Relaxed structures: amorphous C95Si5 at 2.289 g/cm³

A learned potential made each cell by melting and quenching, and DFT then relaxed it at 0 K.

A cell of the glass, at a fixed density (C95Si5), relaxed in r2SCAN+rVV10:
100
Lattice="9.7597 0 0 0 9.7597 0 0 0 9.7597" pbc="T T T"
C 1.488 9.265 0.328
C 2.893 9.313 0.561
C 7.644 6.779 0.696
C 4.524 2.532 0.814
C 2.15 2.808 0.784
C 1.195 6.017 0.848
C 7.051 2.058 0.873
C 0.875 3.405 0.93
C 7.764 3.511 0.893
C 9.014 0.302 0.964
C 5.615 8.445 0.972
C 0.616 0.052 1.292
C 6.685 7.647 1.298
C 5.673 2.38 1.538
C 3.316 3.01 1.488
C 8.208 1.291 1.573
C 0.138 5.596 1.68
C 8.632 6.402 1.779
C 3.422 9.628 1.828
C 0.141 4.234 1.882
C 8.662 3.491 2.225
C 4.802 9.057 2.175
C 1.127 0.552 2.49
C 8.929 2.029 2.478
C 6.791 7.481 2.735
C 2.503 0.149 2.842
C 5.798 3.003 2.818
C 3.244 3.744 2.768
C 6.112 4.421 2.83
C 5.14 5.44 2.826
C 8.076 6.828 2.936
C 3.784 5.011 3.044
C 5.409 6.805 2.973
C 4.413 7.823 3.047
C 0.299 1.488 3.14
C 5.835 9.676 3.122
C 6.801 8.748 3.425
Si 7.767 4.27 3.599
C 6.23 2.26 3.921
C 2.363 3.439 3.887
C 3.362 7.977 3.963
C 6.02 0.92 4.136
C 2.702 9.281 4.113
C 3.156 5.544 4.243
C 8.429 6.734 4.305
Si 0.967 2.465 4.484
C 8.513 5.451 4.717
C 2.916 6.837 4.711
C 7.427 8.908 4.677
C 7.14 3.027 4.758
C 2.439 4.474 4.818
C 6.818 0.321 5.21
C 8.165 7.827 5.19
Si 1.896 9.691 5.636
C 2.155 6.955 5.926
C 6.702 3.448 5.96
C 1.54 1.642 6.169
Si 0.072 3.734 6.16
C 1.872 4.454 6.185
C 8.487 5.145 6.153
C 5.539 2.78 6.48
C 8.654 7.625 6.502
C 1.713 8.131 6.48
C 6.715 0.593 6.569
C 4.489 3.636 6.641
C 7.12 4.644 6.605
Si 2.845 2.876 6.785
C 2.24 5.764 6.904
C 8.993 6.325 6.889
C 4.758 4.968 7.013
C 5.792 1.529 7.105
C 0.53 2.234 7.23
C 6.156 5.346 7.321
C 3.738 5.896 7.252
C 8.608 8.731 7.403
C 7.555 9.681 7.489
C 4.119 7.106 7.809
C 1.848 8.231 7.908
C 9.668 5.828 8.068
C 1.309 5.873 8.156
C 6.401 6.363 8.336
C 3.169 8.046 8.282
C 5.645 1.748 8.537
C 3.26 2.175 8.457
C 5.347 7.288 8.515
C 0.832 2.452 8.562
C 9.377 8.868 8.609
C 7.577 0.465 8.795
C 8.634 5.226 8.949
C 0.982 8.773 8.856
C 4.489 2.221 9.155
C 2.132 2.262 9.21
C 7.527 6.191 9.204
C 6.777 1.453 9.304
C 3.706 8.719 9.359
C 0.117 3.231 9.529
C 8.632 3.987 9.519
C 1.733 5.885 9.508
C 5.037 8.294 9.508
C 8.636 9.652 9.477

A cell of the glass, at a fixed density (C95Si5), relaxed in r2SCAN+rVV10:
100
Lattice="9.7597 0 0 0 9.7597 0 0 0 9.7597" pbc="T T T"
C 6.033 1.33 0.061
C 0.271 1.416 0.06
C 9.274 2.565 0.28
C 1.137 9.091 0.29
C 3.126 3.77 0.685
C 1.966 8.056 0.69
C 7.317 9.146 0.937
C 4.201 2.844 1.039
C 1.389 5.309 0.977
C 0.707 0.429 1.052
C 6.478 0.559 1.15
Si 6.303 6.132 1.075
C 4.484 6.79 1.226
C 2.742 4.889 1.458
C 8.932 2.932 1.559
Si 8.586 6.829 1.578
C 0.484 5.979 1.795
C 8.195 8.667 1.92
C 2.458 7.935 1.969
C 3.9 7.917 1.978
C 3.878 5.662 2.092
C 4.342 2.556 2.446
C 0.866 0.58 2.483
C 6.103 0.769 2.489
C 8.889 3.4 2.694
C 8.355 9.655 2.915
C 4.448 8.516 3.03
C 5.054 1.517 3.085
C 0.981 6.35 3.147
C 1.917 7.429 3.168
C 9.497 0.541 3.306
C 4.468 5.588 3.358
C 7.076 0.274 3.532
C 3.622 3.316 3.497
C 5.639 7.891 3.549
Si 2.247 0.834 3.684
C 5.444 6.514 3.9
C 8.993 3.508 4.063
C 6.662 8.65 4.097
C 3.471 9.12 4.061
C 2.774 2.537 4.198
C 4.153 4.463 4.158
C 0.697 5.683 4.349
C 2.504 7.955 4.335
C 7.241 1.518 4.407
C 9.474 1.073 4.729
C 4.994 1.164 4.662
C 8.488 2.258 4.838
C 9.673 4.499 4.756
C 4.356 0.013 5.121
C 7.439 8.059 5.062
C 1.196 0.927 5.221
C 6.196 1.772 5.238
C 5.991 6.141 5.169
C 1.937 7.486 5.517
C 2.612 2.747 5.593
C 4.304 4.464 5.573
C 1.236 6.247 5.561
C 7.078 6.823 5.684
C 9.2 9.72 5.711
C 0.756 9.52 5.931
C 8.23 8.761 5.955
C 5.082 5.544 6.102
C 1.75 1.846 6.207
C 8.085 2.702 6.243
C 0.03 4.397 6.21
C 4.622 8.924 6.242
C 3.576 3.503 6.302
C 6.71 2.435 6.43
C 1.491 8.452 6.479
C 0.864 5.463 6.716
C 4.662 7.816 6.805
C 9.022 3.516 6.968
C 7.643 6.763 6.991
C 4.755 6.447 7.207
C 8.137 8.08 7.199
C 1.534 1.879 7.594
C 6.119 2.351 7.747
C 3.714 3.117 7.66
C 1.395 8.265 7.799
C 7.772 0.565 8.075
C 1.346 5.731 8.053
C 2.456 2.726 8.257
C 7.81 8.946 8.287
C 4.914 2.772 8.368
C 1.821 6.998 8.356
C 0.767 0.972 8.493
Si 7.57 5.679 8.466
C 6.757 1.379 8.592
C 4.758 6.078 8.629
C 1.053 9.355 8.653
Si 9.174 3.949 8.787
C 5.871 5.409 9.142
C 1.198 4.708 9.274
C 2.261 3.601 9.355
C 2.669 7.253 9.462
C 7.46 8.37 9.503
C 3.918 6.73 9.613
C 4.958 2.288 9.748
C 7.772 6.996 9.734

A cell of the glass, at a fixed density (C95Si5), relaxed in r2SCAN+rVV10:
100
Lattice="9.7597 0 0 0 9.7597 0 0 0 9.7597" pbc="T T T"
C 1.564 0.396 0.226
C 4.262 0.394 0.367
C 4.286 7.396 0.366
C 1.777 8.819 0.517
C 4.669 8.825 0.49
C 8.922 4.623 0.656
C 3.68 2.901 0.818
C 6.028 8.519 0.811
C 8.137 3.513 0.963
C 4.425 5.222 0.956
C 8.448 7.054 1.011
C 0.988 6.326 1.12
C 7.486 1.308 1.313
Si 2.813 1.353 1.263
C 3.776 4.092 1.501
C 9.29 5.849 1.495
C 4.488 6.576 1.494
C 7.387 2.687 1.888
C 1.754 8.461 1.902
C 7.891 7.766 2.057
C 6.685 8.663 2.135
C 6.91 0.408 2.182
C 1.545 7.102 2.181
C 3.046 4.281 2.692
C 2.043 1.024 2.91
C 4.85 6.934 2.886
C 6.559 2.589 3.045
C 8.817 5.866 3.001
C 1.634 9.431 2.968
C 6.295 1.177 3.187
C 8.027 7.004 3.2
C 5.863 8.06 3.397
C 1.573 6.717 3.53
Si 1.504 3.739 3.599
C 3.353 5.205 3.64
C 1.484 1.883 3.863
C 4.454 6.117 3.894
C 8.651 4.898 3.988
C 9.468 3.738 4.051
C 6.933 7.181 4.053
C 5.494 0.661 4.231
C 1.085 9.022 4.194
C 2.075 5.533 4.29
C 5.232 9.058 4.437
Si 5.725 3.35 4.503
C 1.291 7.672 4.464
C 0.438 1.491 4.782
C 7.546 5.083 4.923
C 6.616 6.189 4.927
C 5.004 1.748 5.019
C 9.283 2.684 4.973
C 0.4 0.085 5.138
C 5.109 6.12 5.328
C 2.061 5.958 5.681
C 4.57 8.692 5.688
C 7.342 4.003 5.813
C 4.945 4.644 5.794
C 1.319 7.125 5.763
C 8.244 2.877 5.916
C 4.159 1.535 6.058
C 9.486 8.977 6.17
C 3.633 4.09 6.29
C 4.54 7.374 6.26
C 4.066 0.127 6.565
C 3.432 2.699 6.593
C 6.131 4.135 6.594
C 2.576 5.044 6.626
C 0.359 7.677 6.631
C 8.185 9.202 6.617
C 7.367 0.642 6.735
C 7.708 1.97 6.837
C 2.312 2.367 7.368
C 7.635 8.229 7.479
C 2.947 9.602 7.509
C 3.998 7.301 7.643
C 1.735 4.797 7.691
C 9.657 6.845 7.674
Si 5.816 0.488 7.823
C 2.076 1.003 7.793
C 6.093 3.548 7.842
C 1.564 3.445 7.94
C 7.058 2.519 8.042
C 2.909 8.283 8.065
C 8.425 7.265 8.187
C 6.508 8.621 8.245
C 0.716 5.7 8.458
C 0.377 3.272 8.682
C 1.072 0.961 8.785
C 5.084 3.86 8.841
C 4.409 6.576 8.846
C 0.045 1.943 8.962
C 9.653 4.541 9.172
C 2.064 7.831 9.246
C 4.927 1.303 9.289
C 4.698 5.208 9.303
C 4.605 2.713 9.522
C 7.961 7.314 9.511
C 6.781 8.121 9.502
Si 8.09 2.075 9.551
C 1.382 6.556 9.557
